Relaxed surfaces of GdReCo (Imma)

Miller indices refer to the conventional cell with roughly a = 5.6 Å, b = 5.0 Å, c = 7.5 Å. A slab's termination, or an adsorbate's site, needn't be the most stable one. Unless it was free, the lattice is the bulk crystal's, which may come from another functional.

A (101) slab (12 Co, 12 Gd and 12 Re atoms, net moment 64.4 μB), relaxed in r2SCAN:
36
Lattice="5.2963 0 0 0.4682 8.8867 0 0 0 28.7431" pbc="T T F"
Co 3.699 0.561 8.041
Gd 1.113 2.17 8.243
Gd 4.08 6.396 8.268
Co 2.802 8.71 9.803
Re 3.808 2.115 9.924
Re 2.584 4.294 9.948
Co 5.249 4.294 9.916
Re 1.381 6.469 9.942
Re 5.516 8.696 9.915
Gd 1.091 2.019 11.574
Gd 3.947 6.461 11.57
Co 3.779 3.487 12.149
Co 1.378 7.935 12.128
Gd 3.643 0.527 12.701
Gd 1.206 4.974 12.722
Re 0.916 0.498 14.372
Co 2.354 2.718 14.372
Re 5.003 2.715 14.375
Re 3.798 4.941 14.372
Re 2.593 7.167 14.368
Co 5.242 7.164 14.371
Gd 3.485 0.468 16.042
Gd 1.094 4.908 16.021
Co 0.922 1.947 16.615
Co 3.817 6.395 16.594
Gd 3.649 3.421 17.173
Gd 1.209 7.863 17.17
Re 2.081 1.186 18.828
Re 0.919 3.413 18.801
Co 2.347 5.588 18.827
Re 5.013 5.588 18.795
Re 3.788 7.767 18.819
Co 4.794 1.171 18.94
Gd 3.516 3.486 20.475
Gd 1.187 7.712 20.5
Co 3.429 0.435 20.702

A (101) slab (6 Co, 6 Gd and 6 Re atoms, net moment 32.4 μB), relaxed in r2SCAN with the first 8 atoms held:
18
Lattice="5.0568 0 0 2.5284 4.6538 0 0 0 28.1782" pbc="T T F"
Gd 3.793 1.934 11.579
Co 1.264 0.369 12.144
Gd 6.321 3.457 12.709
Re 2.528 1.042 14.372
Re 5.057 1.042 14.372
Co 3.793 3.369 14.372
Gd 6.321 3.282 16.034
Co 3.793 1.716 16.599
Co 6.321 3.544 8.03
Gd 3.793 1.968 8.211
Co 1.264 1.99 9.844
Re 2.554 4.338 9.943
Re 5.031 4.338 9.943
Gd 1.264 0.142 17.168
Re 2.524 2.358 18.81
Re 5.061 2.358 18.81
Co 3.793 0.021 18.868
Gd 1.264 0.017 20.44

A (011) slab (12 Co, 12 Gd and 12 Re atoms, net moment 65.6 μB), relaxed in r2SCAN:
36
Lattice="5.5472 0 0 0 9.0239 0 0 0 27.9446" pbc="T T F"
Re 0 5.946 8.029
Gd 2.774 7.428 8.05
Gd 0 2.654 8.187
Co 1.462 5.054 9.648
Co 4.085 5.054 9.648
Co 1.463 0.658 9.748
Co 4.084 0.658 9.748
Re 0 7.655 9.652
Re 2.774 2.863 9.806
Gd 2.774 7.288 11.287
Gd 0 2.765 11.351
Re 2.774 4.228 11.879
Re 0 8.768 11.964
Gd 0 5.785 12.313
Gd 2.774 1.24 12.436
Re 2.774 5.64 13.932
Re 0 1.183 14.013
Co 1.387 3.411 13.972
Co 4.16 3.411 13.972
Co 1.387 7.923 13.972
Co 4.16 7.923 13.972
Gd 0 5.583 15.508
Gd 2.774 1.038 15.632
Re 2.774 7.078 15.981
Re 0 2.595 16.065
Gd 2.774 4.058 16.594
Gd 0 8.558 16.657
Re 0 3.96 18.139
Co 1.31 6.165 18.197
Co 4.237 6.165 18.197
Co 1.311 1.768 18.296
Co 4.236 1.768 18.296
Re 2.774 8.191 18.292
Gd 2.774 4.169 19.758
Re 2.774 0.877 19.915
Gd 0 8.419 19.894

A (001) slab (12 Co, 12 Gd and 12 Re atoms, net moment 65.2 μB), relaxed in r2SCAN:
36
Lattice="5.5472 0 0 0 10.1135 0 0 0 26.5909" pbc="T T F"
Co 1.423 8.854 7.97
Co 4.124 8.854 7.97
Gd 0 1.269 8.345
Gd 0 6.321 8.367
Re 2.774 0.082 9.548
Re 2.774 2.545 9.6
Re 2.774 5.053 9.618
Re 2.774 7.522 9.552
Gd 0 3.789 10.479
Gd 0 8.861 10.483
Co 1.368 1.296 11.396
Co 4.179 1.296 11.396
Co 1.367 6.298 11.403
Co 4.18 6.298 11.403
Gd 2.774 3.791 12.338
Gd 2.774 8.853 12.322
Re 0 0.004 13.302
Re 0 2.528 13.295
Re 0 5.053 13.289
Re 0 7.585 13.295
Gd 2.774 1.266 14.253
Gd 2.774 6.317 14.268
Co 1.368 3.761 15.195
Co 4.179 3.761 15.195
Co 1.367 8.873 15.188
Co 4.18 8.873 15.188
Gd 0 1.268 16.112
Gd 0 6.309 16.108
Re 2.774 0.004 16.973
Re 2.774 2.512 16.991
Re 2.774 4.975 17.043
Re 2.774 7.648 17.039
Gd 0 3.787 18.246
Gd 0 8.849 18.224
Co 1.423 6.316 18.621
Co 4.124 6.316 18.621

A (103) slab (20 Co, 20 Gd and 20 Re atoms, net moment 107.4 μB), relaxed in r2SCAN:
60
Lattice="9.4653 0 0 -2.7015 9.746 0 0 0 26.7431" pbc="T T F"
Co 5.59 8.113 8.027
Gd 2.131 4.593 8.42
Gd 0.77 9.324 8.395
Gd 6.789 0.704 8.845
Gd 5.528 5.322 8.834
Co 3.365 7.496 8.947
Re 0.465 0.105 8.962
Co 4.356 2.516 8.969
Re -0.133 2.585 9.009
Re -0.811 5.027 9.011
Re -1.56 7.445 8.967
Co 2.108 1.898 9.932
Co 0.794 6.777 9.934
Gd 6.905 3.224 10.85
Gd 5.512 8.083 10.816
Re 4.414 1.194 11.049
Re 3.737 3.688 11.05
Re 3.064 6.09 11.036
Re 2.378 8.536 11.029
Co -0.339 1.232 11.12
Co -1.681 6.077 11.13
Gd 0.628 4.114 11.424
Gd -0.754 8.972 11.386
Co 6.692 0.549 12.17
Co 5.362 5.413 12.178
Gd 2.039 1.868 13.131
Gd 0.689 6.761 13.14
Re 8.34 2.312 13.372
Co 2.939 4.745 13.375
Re 7.676 4.752 13.377
Re 6.989 7.185 13.372
Co 1.574 9.624 13.368
Re 6.302 9.617 13.366
Gd 5.175 2.756 13.612
Gd 3.824 7.608 13.603
Co 0.522 4.075 14.573
Co -0.85 8.957 14.565
Gd 6.586 0.509 15.319
Gd 5.267 5.398 15.357
Co 7.553 3.392 15.623
Co 6.193 8.292 15.613
Re 3.477 0.935 15.694
Re 2.8 3.43 15.695
Re 2.135 5.834 15.714
Re 1.449 8.279 15.707
Gd 0.309 1.4 15.893
Gd -1 6.287 15.927
Co 5.106 2.726 16.811
Co 3.718 7.592 16.809
Re 7.347 2.038 17.734
Re 5.323 9.342 17.732
Co 2.858 2.108 17.774
Re 6.749 4.518 17.781
Co 1.147 6.874 17.796
Re 6.072 6.924 17.776
Gd 0.425 3.919 17.898
Gd -1.015 9.048 17.909
Gd 5.083 0.03 18.323
Gd 3.743 5.045 18.348
Co -1.078 6.256 18.716
